Relaxed structures: amorphous Ga30Ge10Se60

A learned potential made each cell by melting and quenching, and DFT then relaxed it at 0 K.

A cell of the glass, with its volume free (Ga30Ge10Se60), relaxed in r2SCAN+rVV10:
100
Lattice="13.8366 0 0 0 13.8366 0 0 0 13.8366" pbc="T T T"
Ga 5.166 0.362 0.031
Se 4.107 2.485 0.3
Ga 3.304 11.614 0.304
Se 12.072 8.46 0.377
Ga 8.678 11.651 0.444
Se 0.146 4.731 0.512
Se 4.488 9.495 0.476
Ga 0.67 8.661 0.557
Se 0.911 11.085 0.618
Se 7.864 7.634 0.708
Ga 11.922 6.105 0.812
Se 10.846 2.429 0.886
Ge 10.462 0.113 1.471
Se 1.035 1.06 1.514
Ga 2.365 5.593 1.524
Ga 6.128 6.23 1.487
Ga 13.209 2.849 1.79
Se 4.752 12.714 1.833
Se 6.956 3.921 1.954
Se 8.144 13.539 2.125
Se 9.473 10.148 2.229
Ga 3.076 2.056 2.41
Ga 9.369 3.683 2.632
Se 1.498 7.562 2.576
Ga 3.637 8.768 2.702
Se 10.547 5.853 2.878
Se 12.11 13.383 3.104
Se 2.965 4.233 3.471
Se 5.242 7.208 3.494
Ga 11.229 11.127 3.691
Ga 8.258 11.617 3.738
Se 12.642 9.295 3.836
Se 4.814 1.212 3.947
Ga 5.415 3.6 3.949
Se 2.689 10.702 3.864
Se 13.125 3.109 4.203
Se 6.214 10.68 4.363
Se 9.182 2.23 4.451
Ga 11.376 1.422 4.753
Ga 11.905 5.163 4.78
Se 1.3 0.309 5.139
Se 8.972 8.002 5.08
Se 9.903 11.928 5.57
Se 6.419 4.673 5.748
Se 13.679 6.473 5.858
Ga 3.489 0.614 5.959
Ga 12.835 8.761 6.118
Ge 6.566 8.271 6.174
Ge 2.676 10.283 6.168
Se 7.101 0.156 6.28
Ga 6.176 11.783 6.475
Se 3.678 8.186 6.616
Ga 9.284 9.858 6.624
Se 10.599 4.633 6.757
Se 11.674 0.821 6.989
Ga 0.16 1.201 7
Ga 9.697 6.84 7.082
Se 0.431 10.506 7.155
Se 3.857 12.149 7.196
Ga 5.491 3.591 7.617
Se 0.739 3.654 7.691
Se 3.775 1.979 7.85
Se 11.11 8.733 7.896
Se 7.288 10.202 7.958
Ge 12.804 5.446 8.071
Se 7.547 6.648 8.134
Ge 7.439 0.438 8.566
Ga 3.36 7.388 8.899
Se 0.954 0.329 9.133
Se 7.385 2.781 9.113
Se 1.028 7.199 9.238
Se 4.373 5.155 9.252
Ga 0.69 9.557 9.502
Se 9.243 13.295 9.714
Ge 0.522 2.596 9.871
Se 5.608 13.4 9.856
Ge 12.379 0.14 10.192
Ga 6.228 6.434 10.169
Se 12.106 2.634 10.475
Se 4.858 8.432 10.636
Se 2.321 10.886 10.563
Se 12.565 10.277 10.797
Ge 5.579 1.968 10.86
Se 9.561 8.398 11.295
Ga 7.53 12.94 11.392
Se 2.096 3.145 11.516
Ge 11.966 7.819 11.618
Se 7.245 5.085 11.789
Ga 0.51 11.451 12.018
Se 3.509 13.245 12.301
Se 13.625 13.751 12.392
Se 1.338 7.546 12.454
Ge 8.815 6.636 12.638
Se 7.145 10.983 12.647
Se 7.21 1.127 12.743
Ga 3.642 7.877 12.731
Ga 1.908 1.213 12.943
Se 10.664 5.138 12.87
Se 10.64 12.672 13.368
Se 4.234 5.734 13.766

A cell of the glass, with its volume free (Ga30Ge10Se60), relaxed in r2SCAN+rVV10:
100
Lattice="13.7398 0 0 0 13.7398 0 0 0 13.7398" pbc="T T T"
Ga 9.291 0.027 0.135
Se 6.427 11.5 0.058
Se 13.496 4.832 0.23
Ga 1.363 6.681 0.235
Se 10.906 10.588 0.211
Se 3.603 3.611 0.438
Se 4.968 8.186 0.372
Se 11.244 1.45 0.738
Ga 11.533 6.17 0.66
Ga 6.793 6.676 1.071
Se 2.858 10.95 1.446
Se 9.75 4.81 1.527
Ga 12.778 9.821 1.466
Ge 6.568 2.826 1.648
Se 8.335 8.488 1.703
Ga 6.193 9.785 1.81
Se 5.432 0.484 2.004
Se 1.309 0.95 1.998
Ga 3.521 1.928 2.132
Ge 3.647 5.061 2.313
Se 8.9 12.723 2.264
Se 2.224 6.885 2.474
Se 12.187 7.66 2.525
Ga 10.086 1.129 2.856
Se 13.236 11.792 2.935
Ge 1.887 12.504 2.879
Se 5.889 5.586 3.022
Se 12.688 3.631 3.483
Ga 10.029 8.124 3.543
Se 8.205 2.448 3.647
Ga 7.181 0.232 3.677
Se 5.077 9.61 3.922
Ga 0.994 2.51 3.997
Se 3.291 3.428 4.127
Se 10.386 10.282 4.706
Se 11.09 0.427 4.829
Se 9.499 6.192 4.768
Se 2.976 13.027 4.878
Se 0.813 9.034 5.02
Ga 12.856 10.601 5.081
Ge 6.378 7.591 5.179
Ga 4.974 11.666 5.236
Ge 12.165 2.438 5.472
Se 7.046 12.72 5.64
Se 3.879 7.171 5.945
Se 0.575 1.679 6.175
Se 0.075 5.702 6.152
Ga 11.376 5.935 6.234
Se 6.596 4.644 6.722
Ga 0.063 7.952 6.982
Ga 9.815 9.622 6.995
Se 13.249 11.955 7.034
Se 7.379 9.14 7.074
Se 10.963 3.675 7.157
Se 3.976 10.878 7.443
Se 4.641 1.172 7.457
Ge 10.978 13.064 7.535
Ga 4.591 5.507 7.607
Se 11.412 7.908 7.764
Ga 3.661 8.571 7.906
Ge 13.651 4.063 8.241
Se 2.665 4.431 8.426
Se 8.504 1.756 8.451
Se 9.482 11.418 8.481
Ga 7.402 4.03 8.871
Ga 7.179 7.809 9.022
Se 1.416 8.552 8.958
Ga 0.583 10.867 8.989
Ge 6.246 1.094 9.113
Se 8.773 5.999 9.424
Se 12.098 0.554 9.48
Ge 3.396 2.366 9.495
Se 4.925 7.189 9.514
Se 1.898 12.909 9.548
Ga 4.146 11.964 9.65
Se 13.016 5.704 9.919
Se 12.221 10.408 10.247
Se 6.276 12.803 10.273
Ga 10.004 1.373 10.425
Se 5.828 3.099 10.473
Se 0.748 2.454 10.864
Se 7.893 9.138 11.042
Ga 12.035 12.63 11.287
Se 10.595 3.502 11.396
Se 3.765 10.309 11.452
Ga 0.697 4.774 11.58
Se 9.58 12.973 11.626
Ga 1.47 0.354 11.812
Ga 8.617 6.882 11.751
Se 2.611 6.136 12.06
Se 11.007 7.053 12.205
Ga 5.903 9.561 12.347
Ga 12.091 9.255 12.375
Se 3.664 0.497 12.728
Se 7.113 5.444 12.813
Se 13.61 12.836 13.01
Se 7.756 1.869 13.336
Ga 3.995 11.998 13.336
Se 0.532 8.996 13.462
Ge 9.776 3.174 13.557

A cell of the glass, with its volume free (Ga30Ge10Se60), relaxed in r2SCAN+rVV10:
100
Lattice="13.9927 0 0 0 13.9927 0 0 0 13.9927" pbc="T T T"
Se 7.058 7.454 0.339
Ga 4.124 11.339 0.288
Se 0.916 7.484 0.411
Se 10.112 12.326 0.607
Se 2.85 3.291 0.668
Ge 5.077 5.767 0.68
Ga 0.62 2.224 0.852
Se 13.295 4.165 0.906
Ga 9.193 0.496 1.194
Ga 1.346 5.265 1.322
Se 3.888 13.576 1.268
Se 11.01 2.021 1.518
Se 0.389 11.42 1.608
Se 11.782 9.244 1.697
Se 9.885 5.726 1.766
Ga 1.533 9.195 1.931
Se 3.938 9.632 2.061
Ge 7.868 11.525 2.434
Se 6.096 4.154 2.601
Ga 10.03 7.953 2.649
Ga 1.899 13.113 2.596
Se 0.491 1.044 2.967
Se 7.849 9.04 3.101
Se 8.199 0.862 3.535
Ga 8.095 5.083 3.515
Se 2.08 5.108 3.585
Ge 10.294 2.135 3.76
Ge 4.582 5.928 3.854
Ge 12.518 9.433 3.904
Se 9.875 11.623 3.993
Ga 1.967 2.683 4.213
Se 0.785 8.502 4.211
Se 4.046 1.617 4.251
Ga 4.269 10.67 4.266
Se 6.153 12.116 4.463
Se 9.892 4.162 4.798
Se 12.851 11.541 4.844
Se 2.574 12.328 4.827
Se 10.914 7.964 5.019
Ga 9.08 9.638 5.124
Se 7.463 6.708 5.163
Ga 9.476 13.614 5.251
Ga 0.947 10.65 5.411
Se 11.442 0.91 5.452
Se 4.258 8.803 5.699
Se 0.516 3.144 6.044
Se 4.122 5.077 6.215
Ga 4.506 2.633 6.328
Se 7 2.71 6.371
Ga 6.494 5.154 6.674
Ga 6.579 11.64 6.795
Se 8.07 9.702 7.298
Se 8.266 13.37 7.348
Se 0.328 13.472 7.434
Ga 3.747 9.91 7.732
Ge 1.194 1.703 7.752
Se 0.008 6.181 7.785
Se 1.233 10.299 7.83
Se 11.742 11.173 8.072
Se 3.492 1.704 8.269
Se 10.372 3.525 8.444
Ga 9.469 11.489 8.41
Se 4.899 11.802 8.445
Ga 7.86 3.312 8.578
Ge 1.137 8.015 8.632
Se 6.92 5.407 8.986
Se 3.52 7.71 8.952
Ge 12.554 13.249 9.098
Se 10.655 7.582 9.345
Ge 10.26 1.116 9.407
Se 13.863 2.38 9.61
Ga 0.296 4.697 9.725
Se 7.728 1.429 10.096
Ga 10.492 5.148 10.208
Se 6.961 8.282 10.566
Se 2.507 4.864 10.708
Se 8.947 11.434 10.819
Se 0.531 8.531 10.939
Ga 9.227 8.949 10.891
Ga 2.71 7.174 11.235
Ga 12.272 7.495 11.195
Se 4.223 1.222 11.547
Se 12.598 5.136 11.488
Se 12.687 11.428 11.764
Se 10.912 1.125 11.879
Se 8.814 4.692 11.872
Ga 8.667 2.128 12.228
Ga 10.663 12.634 12.311
Ga 3.719 3.338 12.438
Se 2.61 11.613 12.351
Se 5.611 4.716 12.569
Ge 6.019 8.844 12.62
Se 10.551 8.307 12.86
Ga 2.88 0.018 12.983
Se 0.517 0.59 13.026
Se 3.766 8.188 13.068
Ga 0.376 12.119 13.279
Se 6.305 11.092 13.351
Ga 9.108 6.39 13.573
Se 7.344 1.355 13.967

A cell of the glass, with its volume free (Ga30Ge10Se60), relaxed in r2SCAN+rVV10:
100
Lattice="13.7556 0 0 0 13.7556 0 0 0 13.7556" pbc="T T T"
Se 9.034 9.724 0.235
Ga 11.996 12.34 0.25
Ga 5.709 0.716 0.287
Se 2.342 10.024 0.271
Se 3.468 6.803 0.646
Ge 4.356 4.596 0.726
Se 12.282 10.01 0.946
Ge 7.235 11.164 0.948
Se 5.35 9.866 1.342
Se 7.234 2.265 1.525
Ga 12.226 2.369 1.491
Se 3.867 0.135 1.557
Se 0.139 5.948 1.628
Se 7.336 6.289 1.642
Ga 11.504 5.706 1.813
Se 11.025 0.08 1.89
Ga 0.719 10.293 1.92
Se 0.661 1.989 2.251
Se 10.468 3.652 2.34
Ga 6.178 8.082 2.694
Se 7.899 12.511 2.812
Se 3.796 3.7 3.082
Se 10.486 7.375 3.298
Ga 11.916 9.258 3.31
Se 0.847 12.314 3.311
Ge 5.143 12.667 3.318
Ge 5.969 2.674 3.513
Se 0.528 8.672 3.765
Ga 12.248 12.864 3.787
Se 4.224 7.396 4.139
Ga 0.356 2.112 4.572
Ga 8.412 11.024 4.649
Se 7.076 4.393 4.73
Se 7.436 8.782 4.685
Ga 4.814 5.193 4.799
Se 10.955 10.954 4.755
Se 5.541 0.865 4.88
Se 0.888 4.45 5.07
Ga 1.416 10.583 5.068
Se 3.819 10.813 5.093
Se 12.293 0.755 5.591
Se 11.142 4.05 5.776
Ga 5.2 8.988 5.795
Ge 10.251 6.553 5.858
Se 2.102 1.02 5.986
Se 8.818 1.239 6.276
Se 7.488 11.744 6.724
Ge 13.094 5.032 6.782
Se 12.431 7.267 6.838
Se 0.141 11.052 6.964
Ga 0.311 13.419 7.029
Se 4.121 4.515 7.056
Ga 2.053 3.162 7.237
Ga 9.788 3.125 7.502
Ge 6.67 1.776 7.635
Se 9.052 8.18 7.823
Se 5.737 7.711 7.917
Se 1.792 7.914 8.247
Ga 9.567 0.094 8.288
Ga 8.776 10.464 8.275
Se 10.862 11.814 8.262
Ga 3.671 6.509 8.446
Se 3.555 11.781 8.355
Se 0.296 3.943 8.631
Se 7.807 3.956 8.648
Se 3.367 1.924 9.207
Se 10.956 1.896 9.243
Se 0.143 0.207 9.434
Ga 2.549 9.902 9.373
Se 7.58 0.318 9.677
Ga 2.58 13.416 9.761
Se 10.997 5.314 9.853
Ga 9.798 7.365 9.958
Ga 6.197 8.623 10.204
Ga 12.506 12.047 10.154
Ga 8.742 2.363 10.27
Se 7.465 10.725 10.338
Se 4.406 5.428 10.613
Se 11.194 8.995 10.934
Se 0.476 10.383 10.866
Ga 3.587 3.196 11.228
Se 7.628 6.895 11.24
Se 4.058 9.115 11.293
Se 0.778 6.458 11.494
Ga 9.532 10.43 11.67
Se 10.764 12.566 11.883
Se 3.434 12.986 11.925
Se 5.648 2.139 12.006
Ga 3.074 6.939 12.035
Ga 10.718 4.546 12.088
Se 9.162 2.755 12.55
Ge 1.601 11.719 12.578
Se 12.691 3.216 12.791
Se 7.071 12.771 13.024
Ge 0.549 4.955 13.286
Se 2.393 3.296 13.372
Ge 6.785 4.005 13.394
Se 10.682 6.571 13.417
Se 0.258 13.408 13.423
Ga 8.356 7.364 13.553

A cell of the glass, with its volume free (Ga30Ge10Se60), relaxed in r2SCAN+rVV10:
100
Lattice="13.9165 0 0 0 13.9165 0 0 0 13.9165" pbc="T T T"
Se 1.011 3.217 0.177
Ga 7.293 1.075 0.429
Ge 12.594 8.694 0.528
Se 4.798 10.868 0.604
Se 8.282 12.687 0.565
Se 8.237 5.448 0.8
Se 10.978 7.053 0.977
Se 4.668 4.103 1.129
Se 11.886 0.37 1.165
Ge 11.096 2.631 1.39
Ga 6.083 12.462 1.762
Se 5.511 0.822 1.933
Se 4.976 7.635 1.937
Ga 1.211 11.042 1.897
Ge 6.22 5.644 2.021
Se 1.703 13.4 1.972
Se 8.878 2.206 2.169
Ga 9.641 13.734 2.219
Ga 0.665 4.094 2.337
Se 12.915 10.083 2.514
Se 0.746 6.436 2.643
Ga 12.28 6.208 2.753
Se 8.553 9.074 2.848
Se 12.224 3.778 3.187
Ga 6.164 9.087 3.389
Se 2.256 2.656 3.536
Se 2.556 9.971 3.572
Se 6.002 11.446 3.992
Ga 1.077 0.652 4.103
Se 7.404 5.177 4.113
Ga 8.409 11.034 4.321
Se 9.916 12.818 4.326
Ge 0.119 8.76 4.434
Se 12.713 0.536 4.528
Se 11.435 7.502 4.615
Ge 8.487 7.696 5.048
Se 5.341 2.154 5.392
Se 3.541 5.601 5.545
Se 2.819 13.429 5.529
Se 5.853 8.123 5.635
Ga 1.883 11.16 5.576
Ga 3.12 3.304 5.699
Ga 5.691 4.651 5.723
Se 13.404 10.894 5.866
Se 9.554 2.728 5.968
Ga 11.766 1.714 6.38
Se 8.983 10.166 6.518
Ga 11.951 6.316 6.592
Se 2.573 9.456 7.225
Ga 6.791 9.64 7.217
Se 12.588 4.027 7.255
Se 9.619 6.286 7.518
Se 0.019 7.235 7.48
Ga 6.232 1.953 7.639
Se 5.392 11.621 7.554
Se 2.071 2.726 7.82
Ga 2.723 0.312 7.907
Se 8.105 0.362 7.943
Ge 10.229 3.954 7.866
Ge 0.149 9.854 8.1
Se 6.13 4.332 8.214
Se 12.02 0.494 8.382
Ga 3.444 10.969 8.894
Ga 3.778 4.113 9.118
Se 4.729 0.871 9.226
Se 6.745 8.151 9.177
Se 1.663 12.547 9.185
Ga 6.443 13.062 9.169
Se 2.983 6.443 9.335
Ga 9.194 7.793 9.447
Ga 10.02 1.039 9.533
Ga 0.5 6.335 9.722
Se 10.139 9.928 9.671
Se 9.545 3.366 9.978
Se 13.702 4.208 10.552
Se 13.71 8.171 11.019
Ga 6.394 9.735 10.98
Se 3.925 9.898 11.042
Se 6.855 12.117 11.305
Se 3.431 3.525 11.478
Se 9.878 6.718 11.519
Se 5.993 5.808 11.609
Se 9.912 13.795 11.598
Ga 3.495 5.985 11.679
Se 0.038 0.536 11.822
Ga 9.969 9.193 11.93
Se 7.176 2.096 12.247
Se 3.453 0.072 12.406
Ga 4.557 11.899 12.443
Ga 11.757 0.867 12.65
Ga 5.575 3.727 12.839
Ga 7.79 6.81 12.846
Ge 13.533 4.711 12.871
Se 7.649 9.21 13
Se 11.274 3.479 13.073
Ge 0.262 7.227 13.122
Se 11.547 10.399 13.204
Ge 1.416 13.266 13.34
Se 1.237 10.911 13.416
Se 2.584 7.063 13.565

A cell of the glass, with its volume free (Ga30Ge10Se60), relaxed in r2SCAN+rVV10:
100
Lattice="13.8506 0 0 0 13.8506 0 0 0 13.8506" pbc="T T T"
Se 12.006 9.874 0.282
Se 8.334 11.102 0.327
Se 6.162 6.999 0.45
Se 4.663 10.483 0.513
Ge 10.338 5.894 0.681
Se 3.021 13.763 0.764
Ga 8.1 13.477 0.945
Se 10.102 1.043 0.978
Ga 3.228 2.229 1.024
Ge 13.826 7.995 1.087
Se 1.065 3.252 1.295
Ga 10.102 10.224 1.655
Se 2.88 6.306 1.816
Se 11.786 4.612 1.943
Se 9.134 7.576 1.917
Se 13.764 13.16 1.863
Ga 6.444 11.014 1.967
Se 1.189 9.934 2.277
Ga 11.471 13.554 2.562
Ga 0.214 1.63 2.707
Ga 10.361 2.865 2.686
Se 6.67 13.39 2.837
Se 4.804 2.685 2.893
Ga 4.066 4.952 3.349
Ge 3.497 9.462 3.289
Se 10.479 11.611 3.59
Se 8.31 3.607 3.706
Ga 8.251 6.093 3.721
Se 12.172 8.38 3.871
Se 11.91 1.585 4.033
Se 7.134 9.926 3.968
Se 3.363 11.984 4.131
Ga 1.094 12.748 4.063
Se 5.886 6.538 4.234
Ga 8.119 12.079 4.387
Ge 0.278 9.54 4.492
Se 1.36 1.222 4.83
Ga 3.667 2.07 4.968
Se 13.236 4.721 5.094
Se 2.139 8.242 5.339
Ga 11.937 6.67 5.47
Se 3.136 4.421 5.57
Se 13.654 11.517 5.653
Se 9.487 6.445 5.804
Ga 8.833 4.109 6.168
Se 8.31 13.52 6.235
Se 5.072 0.768 6.322
Ga 5.295 5.376 6.319
Ga 3.72 12.706 6.528
Se 10.247 10.153 6.684
Se 10.564 2.546 6.979
Se 4.934 10.646 7.022
Ge 12.619 3.843 7.158
Se 6.807 3.85 7.298
Ga 3.138 9.042 7.483
Se 12.533 7.676 7.588
Ga 9.453 12.091 7.702
Se 7.353 8.309 7.889
Se 0.28 2.274 7.957
Se 4.034 6.705 8.029
Se 1.915 13.266 8.129
Ge 10.136 8.65 8.622
Se 11.515 13.312 8.561
Ge 12.215 5.65 8.743
Ga 6.299 10.216 9.021
Se 1.564 9.374 9.189
Ga 10.476 1.611 9.335
Se 4.518 2.574 9.369
Se 9.949 5.557 9.467
Ge 5.901 7.303 9.459
Se 8.232 11.47 9.758
Ga 3.118 0.754 9.865
Se 8.224 1.671 9.921
Ga 1.861 11.582 9.939
Se 0.3 5.539 10.127
Ga 0.154 3.115 10.174
Se 12.005 9.744 10.264
Se 6.66 5.372 10.546
Ge 11.98 12.117 10.646
Se 5.201 9.096 10.816
Se 4.029 12.494 10.845
Ga 8.375 13.496 11.133
Se 11.819 2.529 11.221
Ga 3.606 3.519 11.326
Ga 10.602 4.628 11.523
Se 0.269 12.534 11.504
Se 1.697 1.938 11.594
Se 3.24 5.93 11.57
Se 8.635 8.591 11.821
Ga 10.923 8.76 12.225
Se 10.502 12.952 12.238
Ga 7.519 6.568 12.441
Se 11.84 6.474 12.737
Ge 1.077 5.971 12.837
Se 6.697 0.171 12.886
Se 1.248 8.391 12.891
Se 8.844 4.507 13.236
Ga 4.599 12.644 13.279
Se 4.854 3.316 13.419
Ga 4.304 5.7 13.793
